Relaxed point defects in In13P11S3 (P3)

Each is one defect in a periodic cell, named by the atoms that it adds and removes. Nearby atoms may have rearranged, and its site needn't be the most stable one. Unless it was free, the lattice is the bulk crystal's, which may come from another functional.

In in place of one P atom (In27P21S6, charge -1, atomic moments summing to 0.5 μB), relaxed in r2SCAN+rVV10:
54
Lattice="10.9194 0 0 5.4597 9.4565 0 0 0 13.5083" pbc="T T T"
In 6.983 1.321 0.088
In 3.125 2.75 0.077
In 10.156 4.084 0.087
In 6.277 5.341 0.067
In 13.271 6.79 0.106
In 9.341 8.097 0.101
In 0.052 0.039 0.942
P 7.083 1.225 2.608
P 2.94 2.661 2.592
P 10.209 4.07 2.599
P 6.253 5.418 2.576
P 13.347 6.941 2.622
P 9.19 8.078 2.609
In 4.652 0.899 3.297
In 7.811 3.576 3.293
In 3.863 4.932 3.299
In 10.945 6.39 3.338
In 11.414 1.847 3.396
In 6.604 7.936 3.371
In 14.619 9.161 3.463
P 4.62 0.886 5.878
P 7.851 3.534 5.878
P 3.933 5 5.878
P 10.932 6.321 5.901
S 11.714 2.219 6.003
S 6.977 7.649 6.007
S 14.107 9.031 6.039
In 6.979 1.306 6.736
In 3.116 2.756 6.738
In 10.182 4.047 6.742
In 6.3 5.369 6.737
In 13.268 6.794 6.753
In 9.314 8.084 6.751
P 0.008 0.002 9.045
P 7.023 1.326 9.294
P 3.112 2.706 9.295
P 10.165 4.052 9.299
P 6.252 5.406 9.297
P 13.265 6.781 9.306
P 9.34 8.093 9.306
In 4.681 0.892 10.126
In 11.673 2.147 10.054
In 7.817 3.591 10.116
In 3.904 4.955 10.127
In 6.945 7.732 10.066
In 14.168 9.031 10.066
In 10.933 6.31 10.153
S 11.729 2.306 12.621
S 7.025 7.602 12.637
S 14.041 9.018 12.642
P 4.628 0.891 12.678
P 7.849 3.536 12.665
P 3.922 4.999 12.677
P 10.939 6.332 12.699

S in place of one P atom (In52P43S13, charge +1), relaxed in r2SCAN+rVV10:
108
Lattice="10.9194 0 -6.7541 -10.9194 0 -6.7541 0 18.9129 -6.7541" pbc="T T T"
P 0.774 14.886 -17.764
In -1.574 14.394 -16.927
In 1.549 17.104 -16.846
In -2.339 18.469 -16.846
P -0.004 6.31 -14.375
P -0.838 10.353 -14.397
P 2.371 13.028 -14.398
P -1.548 14.467 -14.383
P -5.457 15.762 -14.383
P 5.442 15.765 -14.382
S 3.174 9.052 -14.336
S -4.678 11.648 -14.344
S 1.494 17.152 -14.331
S -2.27 18.507 -14.332
S 8.658 18.506 -14.321
In 7.793 16.274 -13.555
In -7.07 17.539 -13.552
In -0.727 4.025 -13.547
In 2.337 6.826 -13.523
In -1.616 8.09 -13.523
In 1.525 10.776 -13.532
In -2.365 12.198 -13.528
In -6.194 13.477 -13.528
In 4.721 13.476 -13.527
In 0.816 14.844 -13.515
In -3.121 16.265 -13.51
In 3.855 17.548 -13.506
P -5.467 9.466 -11.239
P 5.451 9.455 -11.241
P -3.87 1.346 -11.003
P 3.106 2.69 -11.004
P -0.757 4.025 -10.994
P -4.661 5.447 -10.992
P 6.258 5.429 -10.987
P 2.344 6.805 -10.983
P -1.618 8.082 -10.983
P -9.353 10.782 -10.992
P 1.577 10.774 -10.99
P -2.38 12.157 -10.988
P 8.537 12.154 -10.994
P -6.201 13.484 -10.988
P 4.729 13.478 -10.986
P 0.801 14.897 -10.976
P 7.818 16.247 -11.004
P -3.115 16.275 -10.972
P 3.85 17.546 -10.97
P -7.065 17.563 -11.002
S 0 0.008 -10.916
In 4.698 0.896 -10.171
In -3.121 3.63 -10.168
In -7.022 4.979 -10.191
In 3.898 4.971 -10.191
In 0.002 6.319 -10.165
In -0.784 10.347 -10.196
In 10.128 10.342 -10.195
In -8.568 13.055 -10.197
In 2.355 13.055 -10.199
In -1.567 14.414 -10.2
In -5.461 15.757 -10.174
In 5.457 15.757 -10.175
In 0.794 2.256 -10.094
In -4.007 7.773 -10.139
In 6.907 7.759 -10.14
In 3.257 9.041 -10.136
In -7.663 9.055 -10.138
In -4.72 11.575 -10.143
In 6.198 11.562 -10.143
In 1.456 17.219 -10.131
In -2.185 18.499 -10.129
P -6.281 0.896 -7.638
P 4.616 0.903 -7.624
S -10.138 2.166 -7.573
S 0.779 2.175 -7.584
P -3.068 3.569 -7.624
P 7.837 3.569 -7.639
P -7.008 5.017 -7.638
P 3.912 5.014 -7.638
P -0.007 6.308 -7.62
S -3.962 7.682 -7.583
S 6.958 7.692 -7.585
S 3.175 9.049 -7.581
P -0.839 10.354 -7.644
S -4.682 11.648 -7.59
P 2.378 13.021 -7.646
P -1.554 14.466 -7.646
S 1.49 17.158 -7.569
In -3.925 1.334 -6.762
In 6.997 1.319 -6.801
In -7.817 2.754 -6.804
In 3.1 2.766 -6.762
In -4.641 5.401 -6.774
In 6.281 5.409 -6.782
In 2.337 6.823 -6.769
In -1.618 8.092 -6.768
In 1.525 10.774 -6.78
In -2.366 12.2 -6.783
In 0.819 14.852 -6.809
In -0.724 4.036 -6.746
P 0.006 0.005 -4.48
P -3.871 1.319 -4.221
P 3.096 2.71 -4.221
P -0.724 4.026 -4.209
P 2.347 6.819 -4.229
P -1.624 8.08 -4.228
In 4.681 0.896 -3.438
In 0.752 2.112 -3.381
In -3.1 3.61 -3.439
In 0.003 6.319 -3.413

P in place of one S atom (In52P45S11, charge -1), relaxed in r2SCAN+rVV10:
108
Lattice="10.9194 0 -6.7541 -10.9194 0 -6.7541 0 18.9129 -6.7541" pbc="T T T"
P 0.798 14.89 -17.725
In -1.565 14.413 -16.934
In 1.453 17.208 -16.883
In -2.208 18.501 -16.882
P 0.001 6.305 -14.364
P -0.838 10.35 -14.383
P 2.376 13.018 -14.385
P -1.543 14.47 -14.379
P -5.47 15.756 -14.358
P 5.449 15.755 -14.362
S 3.167 9.044 -14.336
S -4.666 11.671 -14.34
S 1.504 17.133 -14.325
S -2.3 18.499 -14.324
S 8.618 18.501 -14.323
In -0.735 4.034 -13.5
In 2.345 6.82 -13.502
In -1.604 8.083 -13.502
In 1.53 10.769 -13.51
In -2.354 12.204 -13.515
In -6.228 13.468 -13.519
In 4.716 13.475 -13.496
In 0.825 14.844 -13.512
In -3.126 16.264 -13.508
In 7.793 16.265 -13.51
In -7.075 17.539 -13.507
In 3.848 17.536 -13.505
P 5.428 9.452 -11.264
P -0.002 0.011 -11.205
P -5.472 9.45 -11.203
P -3.886 1.328 -10.97
P 3.089 2.711 -10.972
P -0.731 4.036 -10.96
P -4.663 5.438 -10.978
P 6.254 5.439 -10.962
P 2.36 6.84 -10.972
P -1.607 8.086 -10.963
P -9.36 10.785 -10.99
P 1.596 10.75 -10.98
P -2.375 12.149 -10.972
P 8.539 12.159 -10.973
P -6.197 13.474 -10.972
P 4.718 13.473 -10.956
P 0.798 14.881 -10.969
P -3.115 16.26 -10.966
P 7.803 16.265 -10.967
P -7.075 17.54 -10.965
P 3.847 17.538 -10.963
In 4.668 0.894 -10.176
In -3.104 3.616 -10.179
In -7.031 4.977 -10.185
In 3.882 4.984 -10.167
In 6.909 7.785 -10.151
In -0.76 10.348 -10.169
In 10.137 10.345 -10.186
In -8.573 13.042 -10.186
In 2.342 13.033 -10.168
In -1.566 14.407 -10.177
In -5.464 15.754 -10.157
In 5.457 15.753 -10.151
In 0.748 2.131 -10.127
In 0.026 6.322 -10.142
In -3.996 7.761 -10.122
In -7.702 9.035 -10.143
In 6.197 11.54 -10.147
In -4.717 11.561 -10.127
In 1.455 17.201 -10.127
In -2.21 18.497 -10.127
In 3.286 9.048 -9.985
P -6.301 0.894 -7.622
P 4.617 0.888 -7.621
S -10.132 2.201 -7.57
S 0.782 2.185 -7.571
P -3.073 3.564 -7.623
P 7.838 3.566 -7.622
P -6.998 5.013 -7.63
P 3.892 5.002 -7.618
P 0.031 6.31 -7.599
S -3.944 7.666 -7.567
S 6.982 7.662 -7.587
P -0.806 10.359 -7.619
S -4.67 11.665 -7.571
P 2.344 13.021 -7.62
P -1.55 14.466 -7.622
S 1.498 17.151 -7.571
P 3.454 9.104 -7.468
In -3.935 1.327 -6.761
In 6.981 1.327 -6.761
In -7.814 2.762 -6.759
In 3.1 2.756 -6.764
In -0.719 4.043 -6.756
In -4.636 5.393 -6.751
In 6.255 5.391 -6.772
In 2.398 6.945 -6.8
In -1.587 8.088 -6.771
In 1.626 10.672 -6.81
In -2.341 12.189 -6.762
In 0.822 14.854 -6.764
P -0.002 0.004 -4.447
P -3.889 1.322 -4.216
P 3.087 2.703 -4.218
P -0.741 4.023 -4.212
P 2.338 6.794 -4.23
P -1.61 8.08 -4.223
In 4.672 0.892 -3.423
In 0.746 2.126 -3.371
In -3.111 3.609 -3.423
In 0.008 6.311 -3.404
